Relaxed point defects in InSrLaO4 (Pmc21)

Each is one defect in a periodic cell, named by the atoms that it adds and removes. Nearby atoms may have rearranged, and its site needn't be the most stable one. Unless it was free, the lattice is the bulk crystal's, which may come from another functional.

One interstitial La atom (In12La13O48Sr12, charge +3), relaxed in r2SCAN:
85
Lattice="0 6.0455 -10.0393 0 6.0455 10.0393 10.4834 6.0455 0" pbc="T T T"
La 1.737 7.966 -8.237
La 5.223 8.004 -8.229
O 7.044 9.669 -8.171
O 10.463 12.873 -7.076
O 3.466 6.784 -7.04
Sr 8.769 11.019 -6.842
O 5.279 8.832 -5.593
O 1.671 8.954 -5.605
O 8.752 8.948 -5.477
Sr 3.568 10.337 -5.377
In 7.009 7.561 -5.066
In 10.438 13.627 -5.067
In 3.498 7.303 -4.979
O 5.205 12.079 -4.632
O 8.724 12.186 -4.563
O 1.728 6.116 -4.539
O 5.236 6.076 -4.532
La 1.74 4.051 -3.307
La 8.756 10.133 -3.324
O 3.474 8.499 -3.211
O 0.011 2.376 -3.081
O 6.976 8.413 -3.088
O 10.474 14.463 -3.091
La 1.612 10.112 -3.028
La 5.345 10.09 -2.943
O 0.012 5.248 -2.08
O 3.463 5.248 -2.031
O 3.464 11.336 -2.039
O 7.019 11.347 -1.996
Sr 8.738 13.148 -1.86
Sr 5.222 7.028 -1.843
Sr 1.732 7.052 -1.843
Sr 8.7 7.104 -1.85
Sr 5.217 13.187 -1.79
O 1.731 9.234 -0.532
O 5.214 9.231 -0.53
O 8.709 9.189 -0.489
O 8.742 15.241 -0.521
O 1.748 3.156 -0.375
In 7.007 4.493 -0.097
In 10.418 10.538 -0.105
In 3.484 4.526 -0.007
In 7.018 10.644 0.02
In 3.474 10.68 0.003
In 10.409 16.686 -0.002
O 8.691 5.943 0.457
O 1.691 5.964 0.527
O 5.241 5.969 0.466
O 1.719 12.001 0.497
O 5.224 12.013 0.491
O 8.749 11.982 0.451
La 1.738 8.147 1.648
La 8.717 7.987 1.695
La 5.213 8.082 1.687
La 8.721 14.027 1.674
O 3.477 9.726 1.924
O 6.944 9.701 1.916
O 10.415 9.74 1.916
O 10.472 15.756 1.919
O 3.446 3.785 2.098
Sr 5.507 5.137 2.839
La 1.456 5.132 2.898
O 3.432 6.738 2.946
O 7.027 6.913 2.938
O 10.435 12.901 2.946
O 6.975 12.865 2.95
Sr 1.708 11.029 3.216
Sr 5.224 11.028 3.195
Sr 8.606 11.012 3.216
O 1.728 8.902 4.515
O 5.204 8.906 4.511
O 8.693 8.956 4.576
In 3.48 7.571 4.946
In 6.963 7.52 4.995
In 10.46 13.587 5.004
O 1.732 5.999 5.337
O 8.722 12.19 5.473
La 5.206 10.078 6.734
La 8.677 10.127 6.731
O 3.461 8.394 6.936
O 6.942 8.415 6.949
O 6.945 11.283 7.959
O 10.433 11.356 8.024
Sr 1.727 7.149 8.266
O 5.182 9.194 9.647

One interstitial In atom (In13La12O48Sr12, charge +3), loosely relaxed in r2SCAN:
85
Lattice="0 6.0455 -10.0393 0 6.0455 10.0393 10.4834 6.0455 0" pbc="T T T"
La 5.26 8.011 -8.265
La 1.817 7.979 -8.226
O 6.974 9.772 -8.013
O 3.506 6.85 -7.003
O 0.012 6.9 -7.021
Sr 8.765 11.103 -6.777
O 1.741 8.948 -5.452
O 8.836 8.924 -5.447
O 5.232 8.966 -5.432
In 0.01 7.561 -4.984
In 3.52 7.563 -4.989
In 6.95 7.552 -4.994
O 1.735 6.131 -4.477
O 5.239 6.149 -4.481
O 5.267 12.198 -4.481
O 8.769 12.176 -4.477
La 1.845 4.113 -3.304
La 8.662 10.16 -3.303
La 1.737 10.083 -3.235
La 5.225 10.141 -3.245
O 7.011 8.459 -3.084
O 0.011 8.39 -3.008
O 3.49 8.43 -3.038
O 0.011 2.501 -2.795
O 3.493 5.249 -1.982
O 3.514 11.27 -2.023
O 7.014 11.295 -1.983
Sr 8.66 6.969 -1.872
Sr 1.808 7.13 -1.755
Sr 5.253 7.117 -1.79
Sr 5.253 13.162 -1.788
Sr 8.696 13.177 -1.754
O 0.01 5.244 -1.579
In 0.012 3.319 -0.706
O 2.006 2.944 -0.471
O 8.5 8.991 -0.473
O 1.752 9.212 -0.384
O 5.195 9.194 -0.414
O 8.753 15.258 -0.383
In 3.636 4.551 0.024
In 7.022 4.564 0.028
In 0.01 10.608 0.033
In 3.484 10.61 0.028
In 6.869 10.598 0.023
O 5.301 5.974 0.506
O 8.753 5.969 0.526
O 1.752 12.014 0.527
O 5.204 12.02 0.506
O 2.009 6.133 0.59
O 8.496 12.178 0.59
In 0.01 5.673 0.73
O 0.012 3.752 1.614
La 5.249 8.01 1.776
La 8.693 7.979 1.811
La 1.832 8.189 1.882
La 8.675 14.234 1.885
O 3.512 3.675 1.961
O 6.995 9.72 1.96
O 0.012 9.761 2.03
O 3.533 9.771 2.026
O 0.013 6.682 2.792
O 7.001 6.851 3.036
O 3.524 6.856 3.06
O 6.981 12.901 3.061
Sr 1.863 4.993 3.299
Sr 5.267 5.005 3.256
Sr 8.644 11.039 3.297
Sr 1.741 11.104 3.262
Sr 5.239 11.05 3.256
O 1.669 8.924 4.592
O 8.766 8.95 4.588
O 5.274 8.966 4.608
In 0.01 7.518 5.038
In 3.556 7.555 5.045
In 6.988 7.564 5.05
O 1.699 6.175 5.54
O 8.805 12.219 5.54
La 5.281 10.139 6.798
La 8.768 10.082 6.804
O 7.016 8.43 7.002
O 3.496 8.458 6.956
O 0.011 5.233 8.029
O 6.991 11.271 8.016
Sr 1.845 6.968 8.167
O 5.31 9.194 9.626

One interstitial In atom (In13La12O48Sr12, charge +1), loosely relaxed in r2SCAN:
85
Lattice="0 6.0455 -10.0393 0 6.0455 10.0393 10.4834 6.0455 0" pbc="T T T"
La 1.849 7.97 -8.554
La 5.28 8.043 -8.258
O 7.023 9.763 -8.06
O 0.008 6.884 -7.501
O 3.479 6.881 -7.076
Sr 8.741 11.105 -6.771
In 0.007 8.397 -5.997
O 5.284 8.949 -5.501
O 8.749 8.927 -5.487
O 1.93 9.119 -5.5
In 3.6 7.543 -5.03
In 7.025 7.548 -5.041
O 5.337 6.156 -4.57
O 5.166 12.201 -4.571
O 2.174 5.937 -4.422
O 8.327 11.983 -4.422
In 0.011 6.591 -4.123
La 1.768 10.083 -3.259
La 5.241 10.169 -3.316
La 1.83 3.975 -3.181
La 8.673 10.022 -3.18
O 0.011 2.376 -3.071
O 3.535 8.436 -3.072
O 6.968 8.409 -3.058
O 0.012 8.362 -2.874
O 0.01 5.438 -2.213
O 3.507 11.276 -2.061
O 3.57 5.26 -1.966
O 6.934 11.306 -1.964
Sr 8.761 7.024 -1.927
Sr 5.29 7.116 -1.801
Sr 5.214 13.162 -1.803
Sr 1.896 7.134 -1.655
Sr 8.61 13.179 -1.655
O 1.682 3.22 -0.553
O 8.82 9.266 -0.557
O 1.773 9.201 -0.394
O 5.231 9.182 -0.417
O 8.729 15.247 -0.394
In 6.989 4.543 -0.017
In 0.01 4.604 0.001
In 3.572 4.587 0.011
In 0.009 10.592 -0.014
In 3.513 10.589 -0.016
In 6.931 10.633 0.013
O 8.704 5.949 0.35
O 1.799 11.996 0.354
O 1.708 5.931 0.525
O 5.286 5.987 0.503
O 5.218 12.033 0.503
O 8.795 11.977 0.525
La 8.653 7.969 1.48
La 5.222 8.044 1.781
La 1.742 8.099 1.814
La 8.763 14.146 1.816
O 3.51 3.692 1.91
O 6.993 9.736 1.91
O 0.01 9.789 1.977
O 3.479 9.763 1.979
O 0.009 3.588 2.109
O 0.01 6.861 2.979
O 3.503 6.865 2.959
O 7.025 6.884 2.962
O 6.999 12.91 2.959
Sr 1.814 5.078 3.139
Sr 8.69 11.125 3.138
Sr 5.268 5.017 3.194
Sr 5.234 11.061 3.193
Sr 1.761 11.105 3.264
O 5.218 8.949 4.538
O 8.571 9.125 4.544
O 1.755 8.928 4.554
In 0.009 7.544 5.007
In 3.478 7.548 5
In 6.902 7.545 5.01
O 1.741 6.141 5.526
O 8.76 12.187 5.528
La 5.264 10.168 6.725
La 8.735 10.081 6.783
O 3.534 8.41 6.982
O 6.969 8.436 6.969
O 0.012 5.222 7.994
O 6.996 11.276 7.979
Sr 1.743 7.025 8.117
O 5.272 9.182 9.623

One interstitial In atom (In13La12O48Sr12, charge +2, atomic moments summing to 0.8 μB), loosely relaxed in r2SCAN:
85
Lattice="0 6.0455 -10.0393 0 6.0455 10.0393 10.4834 6.0455 0" pbc="T T T"
La 1.839 7.971 -8.507
La 5.279 8.033 -8.276
O 7.016 9.748 -8.075
O 0.009 6.875 -7.279
O 3.478 6.873 -7.068
Sr 8.732 11.078 -6.807
O 8.746 8.937 -5.471
O 5.284 8.953 -5.493
O 1.931 9.122 -5.5
In 7.015 7.547 -5.038
In 3.601 7.554 -5.041
O 5.295 6.147 -4.565
O 5.208 12.192 -4.566
O 2.013 5.99 -4.466
O 8.49 12.036 -4.466
In 0.01 6.591 -4.101
La 1.776 10.114 -3.251
La 5.236 10.153 -3.307
La 1.821 3.956 -3.183
La 8.682 10.003 -3.181
O 0.01 2.371 -3.06
O 3.515 8.426 -3.086
O 6.971 8.405 -3.055
O 0.011 8.368 -2.965
O 0.01 5.435 -2.211
O 3.504 11.284 -2.052
O 3.545 5.255 -1.996
O 6.96 11.302 -1.995
Sr 8.761 7.033 -1.891
Sr 5.283 7.109 -1.811
Sr 5.22 13.154 -1.813
Sr 1.891 7.135 -1.658
Sr 8.613 13.181 -1.659
O 1.678 3.207 -0.539
O 8.825 9.253 -0.539
O 1.766 9.209 -0.412
O 5.233 9.185 -0.44
O 8.736 15.253 -0.413
In 6.986 4.544 -0.016
In 0.01 4.6 -0.003
In 3.562 4.571 -0.006
In 0.009 10.587 -0.013
In 3.516 10.59 -0.016
In 6.94 10.618 -0.006
O 8.724 5.956 0.394
O 1.778 12.002 0.394
O 1.71 5.929 0.52
O 5.273 5.975 0.492
O 5.23 12.023 0.493
O 8.793 11.975 0.521
La 8.661 7.971 1.531
La 5.224 8.032 1.758
La 1.739 8.089 1.8
La 8.763 14.137 1.802
O 3.501 3.671 1.9
O 7.001 9.717 1.9
O 3.487 9.748 1.964
O 0.01 9.776 1.972
O 0.009 3.589 2.118
O 0.01 6.863 2.98
O 3.51 6.869 2.961
O 7.024 6.873 2.971
O 6.994 12.914 2.963
Sr 1.826 5.095 3.13
Sr 8.677 11.141 3.13
Sr 5.263 5.007 3.188
Sr 1.769 11.079 3.233
Sr 5.24 11.052 3.189
In 0.01 2.478 4.069
O 5.219 8.952 4.545
O 8.573 9.122 4.538
O 1.758 8.937 4.568
In 0.009 7.546 5.008
In 3.489 7.546 5.001
In 6.902 7.554 4.998
O 1.751 6.143 5.521
O 8.751 12.188 5.522
La 5.267 10.151 6.731
La 8.727 10.113 6.787
O 3.532 8.405 6.984
O 6.988 8.426 6.953
O 0.009 5.221 7.996
O 6.998 11.283 7.987
Sr 1.742 7.033 8.148
O 5.269 9.184 9.6

O in place of one Sr atom (In12La12O49Sr11, charge -2), loosely relaxed in r2SCAN:
84
Lattice="0 6.0455 -10.0393 0 6.0455 10.0393 10.4834 6.0455 0" pbc="T T T"
O 6.961 9.711 -8.094
O 3.565 6.86 -7.02
O 10.412 12.906 -7.02
Sr 8.677 11.014 -6.815
O 1.745 8.648 -5.462
O 5.275 8.933 -5.425
O 8.736 8.975 -5.409
In 3.631 7.436 -4.978
In 7.046 7.55 -5.032
In 10.346 13.482 -4.977
O 1.747 6.158 -4.583
O 5.314 6.11 -4.51
O 5.195 12.195 -4.477
O 8.663 12.157 -4.509
La 1.743 10.309 -3.495
La 1.752 4.129 -3.319
La 5.236 10.119 -3.228
La 8.713 10.107 -3.204
O 6.983 8.403 -3.057
O 0.006 8.463 -3.115
O 3.485 8.465 -3.118
O 0.003 2.453 -3.025
O 0.002 5.324 -2.086
O 3.492 5.326 -2.084
O 7.005 5.287 -2.026
O 3.456 11.296 -2.035
O 6.972 11.333 -2.025
Sr 5.249 7.109 -1.82
Sr 8.767 7.077 -1.847
Sr 1.747 7.211 -1.83
Sr 5.213 13.123 -1.843
Sr 8.726 13.153 -1.817
O 8.698 9.219 -0.565
O 5.237 9.202 -0.495
O 8.739 15.248 -0.496
O 1.747 3.229 -0.403
O 1.745 9.128 -0.318
In 0.01 4.585 -0.064
In 3.485 4.586 -0.062
In 6.979 4.549 -0.012
In 0.053 10.567 -0.005
In 3.438 10.566 -0.004
In 6.996 10.595 -0.011
O 8.714 5.941 0.446
O 1.748 5.997 0.366
O 5.227 5.985 0.443
O 5.262 11.986 0.447
O 8.751 12.027 0.443
O 1.747 11.985 0.529
La 5.227 8.027 1.74
La 8.712 7.961 1.709
La 5.266 14.006 1.711
La 8.744 14.068 1.735
O 3.685 3.604 1.804
O 10.294 9.649 1.801
La 1.751 7.816 1.888
O 7.018 9.71 1.946
O 3.539 9.713 1.96
O 10.435 15.755 1.958
La 1.749 2.426 2.071
O 6.935 6.8 3.01
O 3.59 6.947 3.023
Sr 1.746 11.122 3.031
O 7.043 12.844 3.01
O 10.388 12.996 3.024
Sr 5.034 4.98 3.241
Sr 5.301 11.013 3.222
Sr 8.948 11.024 3.241
O 1.733 4.042 4.139
O 1.746 9.033 4.544
O 8.703 8.932 4.615
O 5.242 8.978 4.632
In 0.032 7.588 5.045
In 3.462 7.59 5.041
In 6.931 7.552 5.009
O 8.782 12.193 5.561
O 1.748 6.431 5.759
La 5.258 10.11 6.838
La 8.745 10.12 6.811
O 6.994 8.406 6.984
O 3.493 8.496 7.013
O 0.038 5.251 8.005
Sr 1.747 7.155 8.35
O 5.279 9.22 9.477

O in place of one Sr atom (In12La12O49Sr11, charge -4), loosely relaxed in r2SCAN:
84
Lattice="0 6.0455 -10.0393 0 6.0455 10.0393 10.4834 6.0455 0" pbc="T T T"
O 6.957 9.706 -8.099
O 3.646 6.804 -6.97
O 0.077 7.096 -7.018
Sr 8.751 11.03 -6.866
O 8.712 9.011 -5.475
O 5.274 8.947 -5.446
O 2.028 8.584 -5.158
In 7.027 7.607 -5.065
In 3.659 7.335 -4.902
In 10.469 13.47 -4.935
O 1.727 5.989 -4.566
O 8.74 12.129 -4.578
O 5.366 6.077 -4.514
O 5.257 12.17 -4.525
La 1.711 10.281 -3.533
La 1.767 4.035 -3.314
La 8.737 10.097 -3.272
La 5.219 10.084 -3.23
O 6.985 8.425 -3.061
O 10.47 8.429 -3.071
O 10.462 14.433 -3.068
O 3.625 8.356 -2.99
O 3.555 5.31 -2.097
O 6.99 11.309 -2.056
O 10.461 11.374 -2.134
O 3.527 11.306 -2.03
Sr 8.761 7.043 -1.865
Sr 5.321 7.069 -1.788
Sr 1.786 7.155 -1.843
Sr 5.257 13.109 -1.835
Sr 8.724 13.172 -1.831
O 1.745 3.34 -0.673
O 8.71 9.194 -0.59
O 5.272 9.182 -0.483
O 8.748 15.207 -0.439
O 1.758 9.054 -0.347
In 0.016 4.583 -0.146
In 3.459 4.559 -0.074
In 0.057 10.498 -0.062
In 7.012 4.51 -0.027
In 3.46 10.507 -0.042
In 7.022 10.587 -0.029
O 5.257 5.949 0.446
O 1.742 5.975 0.406
O 1.759 11.811 0.419
O 8.719 12.036 0.407
O 8.747 5.924 0.454
O 5.277 11.98 0.453
La 5.264 7.998 1.718
La 8.776 7.969 1.697
O 10.204 9.791 1.737
La 5.134 14.005 1.726
La 8.703 14.062 1.738
O 3.607 3.723 1.877
La 1.749 7.878 1.902
O 3.555 9.69 1.947
O 7.024 9.683 1.914
O 10.46 15.77 1.945
La 1.575 3.318 2.871
O 6.971 6.766 2.947
Sr 1.776 11.281 2.937
O 3.6 6.871 2.999
O 6.981 12.876 2.974
O 10.384 13.002 2.986
Sr 5.205 4.988 3.208
Sr 5.316 10.994 3.198
Sr 8.864 11.061 3.26
O 8.556 8.818 4.494
O 1.771 8.96 4.485
O 5.252 8.942 4.579
O 0.267 4.413 4.711
In 0.082 7.461 5.032
In 6.95 7.499 4.982
In 3.51 7.589 5.014
O 8.67 12.32 5.555
O 1.879 6.457 5.789
La 8.842 10.122 6.536
La 5.313 10.085 6.823
O 7.021 8.395 6.955
O 3.575 8.474 7.008
O 0.008 5.229 7.961
O 7.06 11.272 7.997
Sr 1.778 7.127 8.394
O 5.256 9.193 9.509

O in place of one Sr atom (In12La12O49Sr11, charge -1, atomic moments summing to 0.9 μB), loosely relaxed in r2SCAN:
84
Lattice="0 6.0455 -10.0393 0 6.0455 10.0393 10.4834 6.0455 0" pbc="T T T"
O 6.963 9.715 -8.08
O 3.546 6.846 -7.012
O 10.45 12.9 -7.006
Sr 8.685 11.014 -6.816
O 1.65 8.931 -5.619
O 5.269 8.923 -5.447
O 8.741 8.97 -5.409
In 3.669 7.409 -4.989
In 7.067 7.546 -5.027
In 10.333 13.47 -4.97
O 1.765 6.239 -4.574
O 5.319 6.102 -4.505
O 8.682 12.144 -4.502
O 5.209 12.179 -4.484
La 1.758 4.139 -3.296
La 5.251 10.128 -3.254
La 1.727 10.286 -3.331
O 3.447 8.489 -3.178
La 8.734 10.099 -3.207
O 6.983 8.411 -3.059
O 0.016 8.477 -3.128
O 0.019 2.428 -3.027
O 0.008 5.313 -2.08
O 3.5 5.318 -2.074
O 7.005 5.281 -2.019
O 3.467 11.304 -2.014
O 6.981 11.321 -2.021
Sr 5.251 7.106 -1.818
Sr 8.755 7.085 -1.817
Sr 1.749 7.196 -1.847
Sr 5.233 13.128 -1.812
Sr 8.731 13.15 -1.809
O 1.757 3.222 -0.462
O 5.235 9.198 -0.494
O 8.71 9.218 -0.537
O 8.744 15.246 -0.483
O 1.749 9.214 -0.42
In 6.983 4.542 -0.003
In 0.023 4.593 -0.042
In 3.482 4.597 -0.028
In 0.036 10.576 0.018
In 3.462 10.58 0.016
In 7.006 10.592 -0.003
O 1.748 6.007 0.349
O 8.719 5.941 0.476
O 5.221 5.978 0.462
O 5.272 11.988 0.481
O 8.773 12.019 0.465
O 1.755 12.07 0.544
La 5.242 8.031 1.734
La 8.704 7.969 1.729
La 5.285 14.028 1.732
La 8.744 14.072 1.744
La 1.757 2.188 1.835
O 3.609 3.574 1.838
O 10.36 9.6 1.805
La 1.757 7.796 1.889
O 3.523 9.707 1.959
O 7.033 9.71 1.952
O 10.467 15.752 1.961
O 6.94 6.8 3.009
O 3.591 6.951 3.025
O 7.054 12.845 3.016
O 10.408 12.997 3.027
Sr 1.754 11.071 3.104
Sr 5.047 4.986 3.217
Sr 5.317 11.01 3.215
Sr 8.979 11.014 3.24
O 1.279 4.168 4.077
O 8.7 8.91 4.599
O 1.756 9.017 4.591
O 5.257 8.97 4.629
In 6.932 7.541 5.012
In 3.48 7.578 5.048
In 0.047 7.564 5.05
O 8.788 12.189 5.565
O 1.782 6.349 5.719
La 5.259 10.098 6.835
La 8.73 10.124 6.781
O 6.998 8.408 6.985
O 3.498 8.482 7.018
O 0.035 5.269 8.03
Sr 1.76 7.17 8.305
O 5.272 9.213 9.518

O in place of one Sr atom (In12La12O49Sr11, charge -3, atomic moments summing to 0.9 μB), relaxed in r2SCAN:
84
Lattice="0 6.0455 -10.0393 0 6.0455 10.0393 10.4834 6.0455 0" pbc="T T T"
O 6.975 9.713 -8.095
O 3.593 6.814 -7.057
O 10.455 12.856 -7.06
Sr 8.716 11.018 -6.822
O 1.804 8.769 -5.573
O 5.262 8.954 -5.445
O 8.732 8.986 -5.432
In 3.534 7.484 -5.027
In 7.002 7.598 -5.043
In 10.469 13.564 -5.047
O 1.769 6.093 -4.577
O 5.284 6.137 -4.524
O 8.745 12.132 -4.52
O 5.24 12.181 -4.497
La 1.753 10.278 -3.614
La 1.771 4.103 -3.302
La 5.237 10.118 -3.22
La 8.753 10.105 -3.245
O 0.032 8.417 -3.111
O 3.508 8.44 -3.111
O 6.982 8.435 -3.054
O 0.026 2.413 -3.047
O 0.027 5.289 -2.063
O 3.519 5.302 -2.068
O 7.02 5.287 -2.026
O 3.503 11.309 -2.016
O 7.004 11.325 -2.038
Sr 5.258 7.098 -1.838
Sr 8.773 7.076 -1.836
Sr 1.769 7.2 -1.836
Sr 5.257 13.134 -1.842
Sr 8.765 13.142 -1.84
O 5.256 9.198 -0.511
O 8.722 9.207 -0.533
O 8.756 15.229 -0.482
O 1.776 3.203 -0.442
O 1.776 9.125 -0.308
In 7.012 4.547 -0.017
In 0.039 4.559 -0.044
In 3.494 4.569 -0.043
In 0.073 10.56 -0.013
In 3.464 10.567 -0.007
In 7.026 10.589 -0.023
O 1.764 5.986 0.363
O 5.232 5.969 0.44
O 8.777 12.017 0.444
O 8.732 5.937 0.459
O 1.78 12.01 0.539
O 5.303 11.989 0.451
La 5.258 8.02 1.711
La 8.715 7.966 1.746
La 5.281 14.019 1.702
La 8.754 14.072 1.731
O 3.648 3.605 1.844
O 10.364 9.63 1.832
La 1.762 7.802 1.878
O 7.014 9.705 1.928
O 10.467 15.753 1.947
La 1.768 2.258 2.007
O 3.563 9.704 1.953
O 6.926 6.757 2.976
O 3.614 6.936 3.007
O 7.035 12.868 3.002
O 10.397 13.012 3.009
Sr 1.773 11.061 3.079
Sr 5.091 4.983 3.215
Sr 5.317 11.024 3.217
Sr 8.93 11.019 3.218
O 8.64 8.781 4.466
O 1.776 9.009 4.54
O 5.273 8.974 4.607
In 0.071 7.51 5.047
In 6.972 7.498 4.996
In 3.527 7.618 5.024
O 10.39 10.736 5.078
O 8.701 12.318 5.619
O 1.883 6.45 5.74
La 8.806 10.105 6.73
La 5.296 10.125 6.808
O 7.017 8.394 6.959
O 3.556 8.51 7.013
O 0.066 5.247 8.018
Sr 1.785 7.115 8.305
O 5.304 9.208 9.505

O in place of one Sr atom (In12La12O49Sr11, charge +1, atomic moments summing to 0.9 μB), loosely relaxed in r2SCAN:
84
Lattice="0 6.0455 -10.0393 0 6.0455 10.0393 10.4834 6.0455 0" pbc="T T T"
La 1.843 8.007 -8.273
O 6.954 9.7 -8.084
O 0.007 6.821 -7.033
O 3.532 6.826 -7.013
Sr 8.686 10.989 -6.838
O 1.36 9.205 -5.873
O 5.272 8.893 -5.428
O 8.736 8.959 -5.425
In 3.687 7.39 -4.983
In 7.058 7.543 -4.996
In 10.338 13.497 -5.009
O 1.769 6.285 -4.595
O 5.317 6.09 -4.484
O 5.229 12.162 -4.468
O 8.692 12.155 -4.538
La 1.745 10.282 -3.352
La 1.755 4.136 -3.319
La 8.756 10.12 -3.274
O 0.047 8.491 -3.169
O 3.429 8.496 -3.204
La 5.268 10.112 -3.228
O 0.015 2.438 -3.026
O 7.019 8.418 -3.019
O 0.023 5.316 -2.105
O 3.478 5.289 -2.063
O 7.021 5.293 -1.99
O 3.479 11.289 -2.012
O 7.041 11.287 -1.974
Sr 1.761 7.189 -1.858
Sr 5.253 7.084 -1.813
Sr 5.248 13.11 -1.814
Sr 8.755 13.147 -1.811
Sr 8.78 7.121 -1.736
O 5.283 9.195 -0.496
O 8.747 15.247 -0.484
O 1.699 3.172 -0.371
O 1.76 9.214 -0.441
O 8.913 9.193 -0.25
In 0.071 4.621 -0.068
In 6.976 4.548 0.01
In 3.486 4.557 -0.019
In 0.012 10.547 0.008
In 3.502 10.53 -0.007
In 7.056 10.579 0.036
O 1.748 5.966 0.351
O 5.197 5.948 0.47
O 8.717 5.948 0.542
O 1.789 12.003 0.524
O 5.273 11.965 0.491
O 8.83 11.983 0.498
La 5.232 7.995 1.739
La 5.317 14.012 1.728
La 8.758 14.067 1.746
O 3.591 3.513 1.85
La 1.754 7.743 1.911
La 8.709 7.951 1.868
O 0.003 9.678 1.946
O 3.505 9.672 1.939
O 7.021 9.702 1.977
O 0.119 3.713 2.182
O 6.94 6.792 3.003
O 3.585 6.91 3.039
O 7.016 12.852 3.029
O 10.382 12.978 3.036
Sr 1.745 10.992 3.128
Sr 5.047 4.953 3.235
Sr 5.277 10.984 3.229
O 0.975 4.226 3.309
Sr 8.805 11.083 3.294
O 8.688 8.893 4.541
O 5.235 8.949 4.64
O 1.753 8.986 4.586
In 6.925 7.536 5.022
In 0.033 7.548 5.059
In 3.478 7.546 5.059
O 8.772 12.186 5.574
O 1.756 6.297 5.684
La 8.722 10.132 6.813
La 5.263 10.076 6.854
O 7.017 8.4 6.994
O 3.482 8.467 7.021
O 0.029 5.268 8.043
Sr 1.754 7.151 8.262
O 5.258 9.199 9.521

O in place of one La atom (In12La11O49Sr12, charge -1), loosely relaxed in r2SCAN:
84
Lattice="0 6.0455 -10.0393 0 6.0455 10.0393 10.4834 6.0455 0" pbc="T T T"
La 5.245 8.027 -8.253
La 1.755 7.986 -8.245
O 7.038 9.711 -8.111
O 3.515 6.755 -7.079
O 10.463 12.799 -7.073
Sr 8.739 11.029 -6.819
O 1.753 8.675 -5.748
O 5.213 8.918 -5.564
O 8.678 8.968 -5.463
In 0.051 7.516 -5.044
In 3.468 7.525 -5.046
In 6.921 7.565 -5.007
O 5.266 6.097 -4.561
O 8.699 12.147 -4.558
O 1.744 6.034 -4.517
O 5.234 12.224 -4.55
La 4.97 10.14 -3.224
La 8.651 10.16 -3.229
La 1.734 4.098 -3.12
O 3.613 8.3 -3.102
O 6.92 8.467 -3.063
O 10.444 8.466 -3.052
O 10.337 14.335 -3.106
O 3.53 5.263 -1.998
O 6.951 11.306 -2.003
O 10.464 11.323 -1.995
Sr 8.706 7.131 -1.861
Sr 1.741 7.392 -1.934
O 3.647 11.428 -1.853
Sr 5.258 7.096 -1.783
Sr 8.738 13.128 -1.769
Sr 5.326 13.176 -1.766
O 1.771 3.148 -0.473
O 5.216 9.158 -0.394
O 8.726 9.191 -0.439
O 8.848 15.254 -0.448
O 1.735 9.166 -0.234
In 7.043 4.535 -0.025
In 0.034 4.565 0.015
In 3.488 4.571 0.025
In 3.481 10.571 0.047
In 6.978 10.578 -0.002
In 0.074 10.534 0.088
O 8.857 5.932 0.391
O 1.76 5.962 0.482
O 5.278 5.957 0.526
O 1.705 11.955 0.502
O 8.75 11.997 0.538
O 5.307 11.995 0.582
La 8.774 7.999 1.738
La 1.75 7.901 1.824
La 5.261 8.003 1.76
La 8.755 14.044 1.778
O 7.009 9.67 1.944
O 0.023 3.673 1.972
O 3.475 3.686 1.98
O 3.512 9.665 2.025
O 0.002 9.649 2.066
O 7.016 6.825 2.966
O 7.012 12.902 2.999
O 3.475 6.748 3.113
O 0.008 6.765 3.087
Sr 5.268 4.988 3.206
Sr 8.722 11.038 3.195
Sr 5.279 11.053 3.182
Sr 1.762 10.963 3.276
Sr 1.732 4.867 3.452
O 8.761 8.922 4.484
O 5.338 8.978 4.541
O 1.776 8.769 4.636
In 7.053 7.533 5.005
In 3.683 7.698 4.991
In 10.335 13.674 5.032
O 8.686 12.209 5.515
O 1.341 6.004 5.87
O 0.894 4.892 6.687
La 8.877 10.05 6.679
La 5.31 10.169 6.796
O 7.043 8.447 6.948
O 3.56 8.437 6.968
O 0.074 5.371 7.905
O 7.047 11.294 8.014
Sr 1.873 7.025 8.23
O 5.282 9.211 9.624
